Relaxed structures: GaAs0.8125P0.1875/AlAs0.375P0.625 on GaAs(001)

Each layer is strained to the substrate's lattice, and an alloy is one quasirandom cell.

A superlattice of the two layers (Al24As31Ga24P17), relaxed in r2SCAN:
96
Lattice="7.9917 0 0 0 7.9917 0 0 0 32.9815" pbc="T T T"
Ga 4.006 4 0.709
Ga 7.981 4.045 0.699
Ga 7.981 7.943 0.699
Ga 4.006 7.988 0.709
As 1.998 4.013 2.102
As 5.994 4.013 2.123
As 1.998 7.975 2.102
As 5.994 7.975 2.123
Ga 1.988 1.998 3.487
Ga 6.003 1.998 3.499
Ga 2.04 5.994 3.539
Ga 5.951 5.994 3.551
As 0.003 1.998 4.917
As 3.993 1.998 4.881
As 0.002 5.994 4.917
P 3.993 5.994 4.897
Ga 3.994 4.039 6.249
Ga 3.994 7.949 6.249
Ga 0.001 3.998 6.324
Ga 0.001 7.989 6.324
As 2.024 4.002 7.693
As 5.967 4.002 7.694
As 2.024 7.986 7.693
As 5.967 7.986 7.694
Ga 2.055 1.998 9.095
Ga 5.936 1.998 9.099
Ga 2.049 5.994 9.104
Ga 5.942 5.994 9.108
As 0.003 1.998 10.458
P 3.993 1.998 10.461
As 0.003 5.994 10.458
P 3.992 5.994 10.462
Ga 3.991 0.001 11.777
Ga 3.991 3.995 11.777
Ga 0.004 4.001 11.862
Ga 0.004 7.986 11.862
As 2.025 4.001 13.238
As 5.967 4.002 13.214
As 2.025 7.986 13.238
As 5.967 7.986 13.214
Ga 2.018 1.998 14.637
Ga 5.972 1.998 14.603
Ga 5.937 5.994 14.631
Ga 2.056 5.994 14.664
As 7.973 1.998 16.008
P 4.015 5.994 16.029
As 7.975 5.994 16.002
As 4.013 1.998 16.055
Al 7.944 4 17.406
Al 4.044 4.05 17.4
Al 4.044 7.937 17.4
Al 7.944 7.988 17.406
As 1.997 4.013 18.759
P 5.995 4.013 18.771
As 1.997 7.975 18.759
P 5.995 7.975 18.771
Al 2.004 1.998 20.136
Al 5.989 1.998 20.072
Al 6.034 5.994 20.119
Al 1.956 5.994 20.185
As 4.012 1.998 21.52
As 7.976 1.998 21.507
As 4.01 5.994 21.519
P 7.976 5.994 21.509
Al 4.001 3.999 22.925
Al 7.986 4.043 22.873
Al 7.986 7.945 22.873
Al 4.001 7.989 22.925
P 1.982 4.01 24.213
P 6.01 4.01 24.21
P 1.982 7.978 24.213
P 6.01 7.978 24.21
Al 1.95 1.998 25.512
Al 6.042 1.998 25.493
Al 5.999 5.994 25.535
Al 1.995 5.994 25.554
As 4.009 1.998 26.862
P 7.979 1.998 26.86
P 4.01 5.994 26.857
P 7.979 5.994 26.858
Al 4.042 4.045 28.219
Al 7.949 3.999 28.17
Al 4.042 7.943 28.219
Al 7.949 7.989 28.17
As 1.982 4.012 29.554
P 6.013 4.011 29.557
As 1.982 7.976 29.554
P 6.013 7.977 29.557
Al 1.991 1.998 30.93
Al 6.004 1.998 30.855
Al 6.052 5.994 30.903
Al 1.938 5.994 30.978
As 4.016 1.998 32.284
As 7.973 1.998 32.31
As 4.013 5.994 32.279
P 7.972 5.994 32.308
